Relaxed structures from a DFT study of Si on an outer site of N in free-standing monolayer WSi2N4

They can include metastable forms and reference structures, such as a clean host or a free molecule. Learned potentials proposed many of the starting structures, and made any amorphous part.

A slab (N143Si73W36, net moment 1 μB), relaxed in rev-vdW-DF2:
252
Lattice="17.4433 0 0 -8.7216 15.1063 0 0 0 23" pbc="T T F"
N 10.175 0.838 7.445
N 8.72 3.355 7.44
N 11.63 3.355 7.44
N 7.266 5.874 7.44
N 10.175 5.875 7.436
N 13.085 5.874 7.44
N -2.906 8.393 7.445
N 5.813 8.393 7.445
N 8.721 8.394 7.44
N 11.63 8.394 7.44
N 1.454 0.839 7.493
N 4.354 0.84 7.477
N 7.263 0.839 7.455
N 13.088 0.839 7.455
N 15.997 0.84 7.476
N 0.003 3.35 7.476
N 2.905 3.35 7.476
N 5.81 3.354 7.454
N 14.54 3.354 7.454
N -1.451 5.87 7.455
N 1.454 5.867 7.464
N 4.358 5.87 7.455
N 0 8.389 7.453
N 2.907 8.389 7.453
N -4.364 10.915 7.455
N -1.456 10.912 7.453
N 1.454 10.91 7.453
N 4.363 10.912 7.453
N 7.271 10.915 7.455
N 10.175 10.915 7.454
N -5.819 13.433 7.477
N -2.914 13.432 7.464
N -0.003 13.429 7.453
N 2.91 13.429 7.453
N 5.821 13.432 7.464
N 8.726 13.433 7.477
Si 8.72 1.678 7.941
Si 11.63 1.678 7.941
Si 7.266 4.195 7.939
Si 10.175 4.195 7.933
Si 13.084 4.195 7.939
Si -2.906 6.713 7.941
Si 5.813 6.713 7.941
Si 8.721 6.714 7.933
Si 11.63 6.714 7.933
Si -4.361 9.233 7.941
Si -1.454 9.232 7.947
Si 1.454 9.23 7.95
Si 4.361 9.231 7.947
Si 7.268 9.233 7.941
Si 10.175 9.234 7.939
Si 2.908 11.75 7.95
Si -0.001 11.75 7.95
Si 1.454 14.267 7.947
Si 0.003 1.677 7.991
Si 2.905 1.677 7.991
Si 5.81 1.678 7.96
Si 14.541 1.678 7.96
Si -1.451 4.192 7.96
Si 1.454 4.19 7.974
Si 4.359 4.192 7.96
Si 0.001 6.71 7.953
Si 2.906 6.71 7.953
Si -5.817 11.753 7.96
Si -2.91 11.752 7.954
Si 5.817 11.752 7.953
Si 8.724 11.753 7.96
Si -7.268 14.27 7.991
Si -4.366 14.27 7.975
Si -1.457 14.268 7.954
Si 4.364 14.268 7.954
Si 7.273 14.27 7.974
N 0.006 1.675 9.736
N 2.902 1.675 9.737
N 5.807 1.679 9.703
N 8.722 1.676 9.684
N 11.629 1.676 9.684
N 14.544 1.679 9.703
N -1.451 4.19 9.703
N 1.454 4.187 9.718
N 4.358 4.189 9.703
N 7.268 4.196 9.681
N 10.175 4.196 9.676
N 13.082 4.196 9.681
N -2.905 6.715 9.684
N 0.002 6.712 9.697
N 2.906 6.712 9.697
N 5.813 6.715 9.684
N 8.721 6.714 9.676
N 11.63 6.714 9.676
N -4.359 9.233 9.684
N -1.452 9.232 9.69
N 1.454 9.231 9.693
N 4.36 9.232 9.69
N 7.266 9.233 9.684
N 10.175 9.231 9.681
N 0 11.75 9.693
N 2.908 11.75 9.693
N -5.819 11.755 9.703
N -2.908 11.752 9.697
N 5.816 11.752 9.697
N 8.726 11.755 9.703
N -7.268 14.274 9.737
N -4.369 14.272 9.718
N -1.456 14.267 9.697
N 1.454 14.266 9.69
N 4.363 14.267 9.697
N 7.276 14.271 9.718
W 8.722 0 10.941
W 11.628 0 10.941
W 7.271 2.52 10.935
W 10.175 2.518 10.93
W 13.08 2.52 10.935
W 5.818 5.037 10.935
W 8.723 5.036 10.927
W 11.628 5.036 10.927
W 14.532 5.037 10.935
W -4.361 7.553 10.93
W -1.454 7.554 10.94
W 1.454 7.553 10.946
W 4.361 7.554 10.94
W 7.269 7.553 10.93
W 10.175 7.551 10.927
W -2.907 10.07 10.94
W 0 10.071 10.943
W 2.907 10.071 10.943
W 5.814 10.07 10.94
W 8.722 10.067 10.935
W 11.628 10.067 10.935
W -1.453 12.589 10.947
W 1.454 12.588 10.943
W 4.361 12.589 10.946
W 0.003 0.002 10.995
W 2.904 0.002 10.995
W 5.815 0.001 10.954
W 14.535 0.001 10.954
W -1.451 2.516 10.971
W 1.454 2.514 10.995
W 4.358 2.516 10.972
W -0.001 5.036 10.954
W 2.908 5.036 10.954
W -7.268 12.592 10.972
W -4.361 12.587 10.954
W 7.268 12.587 10.954
N 5.836 1.686 12.192
N 8.727 1.683 12.183
N 11.623 1.683 12.183
N 14.515 1.686 12.192
N -1.47 4.211 12.192
N 1.454 4.21 12.211
N 4.378 4.211 12.192
N 7.277 4.201 12.181
N 10.175 4.198 12.177
N 13.074 4.201 12.181
N -2.914 6.717 12.183
N -0.003 6.719 12.196
N 2.91 6.719 12.196
N 5.821 6.717 12.183
N 8.724 6.713 12.177
N 11.627 6.713 12.177
N -4.362 9.225 12.183
N -1.454 9.231 12.191
N 1.454 9.233 12.194
N 4.362 9.231 12.191
N 7.269 9.224 12.183
N 10.175 9.222 12.181
N -5.81 11.727 12.192
N -2.904 11.744 12.197
N 0.001 11.749 12.194
N 2.906 11.749 12.194
N 5.812 11.744 12.196
N 8.717 11.727 12.192
N -4.349 14.26 12.211
N -1.448 14.267 12.197
N 1.454 14.268 12.191
N 4.355 14.267 12.197
N 7.256 14.26 12.211
N 0.003 1.677 12.26
N 2.904 1.677 12.261
N -7.268 14.271 12.261
Si 5.847 1.682 13.938
Si 8.732 1.68 13.929
Si 11.619 1.68 13.929
Si 14.504 1.682 13.938
Si -1.473 4.223 13.938
Si 4.38 4.223 13.938
Si 7.276 4.201 13.928
Si 10.175 4.199 13.923
Si 13.075 4.2 13.928
Si -2.914 6.722 13.929
Si -0.002 6.718 13.945
Si 2.909 6.719 13.945
Si 5.822 6.722 13.929
Si 8.724 6.712 13.922
Si 11.627 6.712 13.923
Si -4.357 9.222 13.929
Si -1.453 9.232 13.938
Si 1.454 9.233 13.941
Si 4.36 9.232 13.938
Si 7.265 9.221 13.929
Si 10.175 9.222 13.928
Si -5.801 11.719 13.938
Si -2.904 11.745 13.945
Si 0.001 11.749 13.941
Si 2.906 11.749 13.941
Si 5.811 11.745 13.945
Si 8.708 11.719 13.937
Si -1.449 14.266 13.945
Si 1.454 14.266 13.938
Si 4.356 14.267 13.945
Si 1.454 4.203 13.965
Si -4.354 14.263 13.965
Si 7.262 14.263 13.965
Si -0.015 1.687 14.067
Si 2.923 1.688 14.068
Si -7.268 14.249 14.068
N 4.448 0.833 14.435
N 7.299 0.84 14.431
N 10.175 0.839 14.427
N 13.052 0.84 14.431
N 15.903 0.833 14.435
N -0.038 3.435 14.435
N 2.946 3.435 14.435
N 5.833 3.368 14.424
N 8.729 3.36 14.42
N 11.622 3.36 14.42
N 14.517 3.368 14.424
N -1.47 5.9 14.431
N 1.454 5.896 14.44
N 4.377 5.9 14.43
N 7.275 5.879 14.42
N 10.176 5.875 14.417
N 13.076 5.879 14.42
N -2.907 8.392 14.426
N 0 8.399 14.434
N 2.908 8.399 14.434
N 5.814 8.392 14.426
N 8.721 8.385 14.42
N 11.629 8.385 14.42
N -4.346 10.883 14.431
N -1.448 10.906 14.434
N 1.454 10.91 14.434
N 4.355 10.906 14.434
N 7.254 10.883 14.43
N 10.175 10.888 14.424
N -5.766 13.356 14.435
N -2.888 13.417 14.44
N 0.006 13.425 14.434
N 2.901 13.425 14.434
N 5.796 13.417 14.44
N 8.673 13.355 14.435
Si 1.454 0.839 15.564

A slab (N143Si73W36, charge -1), relaxed in rev-vdW-DF2:
252
Lattice="17.4433 0 0 -8.7216 15.1063 0 0 0 23" pbc="T T F"
N 10.175 0.838 7.445
N 8.72 3.355 7.439
N 11.63 3.355 7.439
N 7.266 5.874 7.439
N 10.175 5.875 7.435
N 13.085 5.874 7.439
N -2.906 8.393 7.445
N 5.813 8.393 7.445
N 8.721 8.394 7.439
N 11.63 8.394 7.439
N 1.454 0.839 7.493
N 4.354 0.84 7.477
N 7.262 0.839 7.455
N 13.088 0.839 7.455
N 15.997 0.84 7.477
N 0.003 3.35 7.477
N 2.905 3.35 7.477
N 5.81 3.354 7.454
N 14.54 3.354 7.454
N -1.451 5.87 7.455
N 1.454 5.867 7.464
N 4.358 5.87 7.454
N 0.001 8.389 7.453
N 2.907 8.389 7.453
N -4.364 10.915 7.455
N -1.456 10.912 7.453
N 1.454 10.91 7.453
N 4.363 10.912 7.453
N 7.271 10.915 7.455
N 10.175 10.915 7.454
N -5.819 13.434 7.477
N -2.914 13.432 7.464
N -0.003 13.429 7.453
N 2.91 13.429 7.453
N 5.821 13.432 7.464
N 8.727 13.434 7.477
Si 8.72 1.678 7.949
Si 11.63 1.678 7.949
Si 7.266 4.195 7.946
Si 10.175 4.195 7.94
Si 13.084 4.195 7.946
Si -2.906 6.713 7.949
Si 5.813 6.713 7.948
Si 8.721 6.714 7.94
Si 11.63 6.714 7.94
Si -4.361 9.233 7.949
Si 7.268 9.233 7.948
Si 10.175 9.234 7.946
Si 0.003 1.677 8
Si 2.905 1.677 8
Si 5.81 1.678 7.968
Si 14.541 1.678 7.968
Si -1.451 4.192 7.968
Si 1.454 4.19 7.983
Si 4.358 4.192 7.968
Si 0.001 6.71 7.961
Si 2.906 6.71 7.961
Si -1.454 9.232 7.954
Si 1.454 9.23 7.957
Si 4.361 9.231 7.954
Si -5.817 11.753 7.968
Si -2.91 11.752 7.961
Si -0.001 11.75 7.957
Si 2.908 11.75 7.957
Si 5.817 11.752 7.961
Si 8.724 11.753 7.968
Si -7.268 14.27 8
Si -4.366 14.27 7.983
Si -1.457 14.268 7.961
Si 1.454 14.267 7.954
Si 4.365 14.268 7.961
Si 7.273 14.27 7.983
N 0.006 1.675 9.741
N 2.901 1.675 9.742
N 5.807 1.679 9.707
N 8.722 1.676 9.688
N 11.629 1.676 9.688
N 14.544 1.679 9.707
N -1.451 4.189 9.707
N 1.454 4.187 9.722
N 4.358 4.189 9.707
N 7.268 4.196 9.685
N 10.175 4.196 9.68
N 13.082 4.196 9.685
N -2.905 6.715 9.688
N 0.001 6.711 9.701
N 2.906 6.711 9.701
N 5.813 6.715 9.688
N 8.721 6.714 9.68
N 11.629 6.714 9.68
N -4.359 9.233 9.688
N -1.453 9.232 9.694
N 1.454 9.231 9.697
N 4.36 9.232 9.694
N 7.266 9.233 9.688
N 10.176 9.231 9.684
N -0.001 11.75 9.697
N 2.908 11.75 9.697
N -5.819 11.755 9.707
N -2.909 11.752 9.701
N 5.816 11.752 9.701
N 8.726 11.755 9.707
N -7.268 14.274 9.741
N -4.369 14.272 9.722
N -1.456 14.267 9.701
N 1.454 14.266 9.694
N 4.364 14.267 9.701
N 7.277 14.272 9.722
W 8.722 0 10.947
W 11.629 0 10.947
W 7.271 2.52 10.942
W 10.176 2.519 10.937
W 13.08 2.52 10.942
W 5.819 5.037 10.942
W 8.723 5.036 10.933
W 11.627 5.036 10.934
W 14.532 5.037 10.942
W -4.362 7.552 10.937
W -1.454 7.553 10.947
W 4.362 7.553 10.947
W 7.269 7.552 10.936
W 10.175 7.551 10.933
W -2.907 10.07 10.947
W 0 10.071 10.95
W 2.907 10.071 10.95
W 5.815 10.07 10.947
W 8.723 10.066 10.941
W 11.628 10.067 10.942
W 1.454 12.589 10.95
W 0.003 0.002 11.003
W 2.904 0.002 11.003
W 5.815 0.001 10.962
W 14.536 0.001 10.962
W -1.451 2.516 10.979
W 1.454 2.514 11.003
W 4.358 2.516 10.979
W -0.001 5.035 10.962
W 2.909 5.035 10.962
W 1.454 7.553 10.953
W -7.268 12.592 10.979
W -4.362 12.588 10.962
W -1.454 12.589 10.953
W 4.361 12.589 10.953
W 7.269 12.587 10.962
N 5.836 1.686 12.203
N 8.728 1.683 12.193
N 11.623 1.683 12.193
N 14.515 1.686 12.203
N -1.471 4.211 12.203
N 1.454 4.21 12.223
N 4.378 4.211 12.203
N 7.277 4.201 12.191
N 10.175 4.199 12.187
N 13.074 4.201 12.191
N -2.914 6.716 12.193
N -0.003 6.719 12.207
N 2.911 6.719 12.207
N 5.822 6.716 12.193
N 8.724 6.712 12.186
N 11.627 6.712 12.187
N -4.362 9.224 12.193
N -1.455 9.231 12.201
N 1.454 9.233 12.204
N 4.362 9.231 12.201
N 7.269 9.224 12.193
N 10.175 9.222 12.191
N -5.81 11.727 12.203
N -2.905 11.744 12.207
N 0.001 11.749 12.204
N 2.906 11.749 12.204
N 5.812 11.744 12.207
N 8.718 11.726 12.203
N -4.349 14.26 12.223
N -1.448 14.268 12.207
N 1.454 14.268 12.201
N 4.355 14.268 12.207
N 7.256 14.26 12.222
N 0.002 1.677 12.273
N 2.905 1.678 12.274
N -7.268 14.269 12.274
Si 5.848 1.682 13.945
Si 8.732 1.68 13.936
Si 11.619 1.68 13.936
Si 14.503 1.681 13.945
Si -1.473 4.223 13.945
Si 4.38 4.223 13.945
Si 7.276 4.2 13.934
Si 10.176 4.198 13.929
Si 13.075 4.2 13.934
Si -2.914 6.722 13.936
Si 5.821 6.722 13.935
Si 8.724 6.712 13.929
Si 11.627 6.712 13.929
Si -4.357 9.222 13.936
Si -1.453 9.232 13.944
Si 1.454 9.233 13.947
Si 4.36 9.232 13.944
Si 7.265 9.221 13.935
Si 10.176 9.222 13.934
Si -5.8 11.719 13.945
Si 0.001 11.749 13.947
Si 2.906 11.749 13.947
Si 8.708 11.718 13.944
Si 1.454 14.266 13.944
Si 1.454 4.204 13.973
Si -0.002 6.719 13.952
Si 2.909 6.719 13.952
Si -2.904 11.745 13.952
Si 5.811 11.745 13.952
Si -4.354 14.263 13.973
Si -1.448 14.266 13.952
Si 4.356 14.266 13.952
Si 7.261 14.263 13.973
Si -0.019 1.689 14.074
Si 2.926 1.69 14.074
Si -7.268 14.244 14.074
N 7.299 0.84 14.445
N 10.175 0.839 14.44
N 13.051 0.84 14.445
N 5.834 3.368 14.438
N 8.729 3.36 14.434
N 11.622 3.36 14.434
N 14.517 3.368 14.438
N -1.47 5.901 14.445
N 4.377 5.901 14.445
N 7.275 5.879 14.433
N 10.175 5.874 14.431
N 13.076 5.879 14.434
N -2.907 8.392 14.44
N 0 8.399 14.448
N 2.908 8.399 14.448
N 5.814 8.392 14.44
N 8.721 8.384 14.433
N 11.63 8.384 14.434
N -4.346 10.882 14.445
N -1.448 10.906 14.448
N 1.454 10.91 14.448
N 4.355 10.906 14.448
N 7.253 10.882 14.445
N 10.175 10.888 14.438
N 0.006 13.425 14.448
N 2.901 13.425 14.448
N 4.449 0.833 14.451
N 15.901 0.833 14.451
N -0.039 3.437 14.45
N 2.946 3.437 14.451
N 1.454 5.897 14.455
N -5.765 13.354 14.451
N -2.887 13.416 14.455
N 5.795 13.416 14.455
N 8.672 13.354 14.45
Si 1.454 0.838 15.565
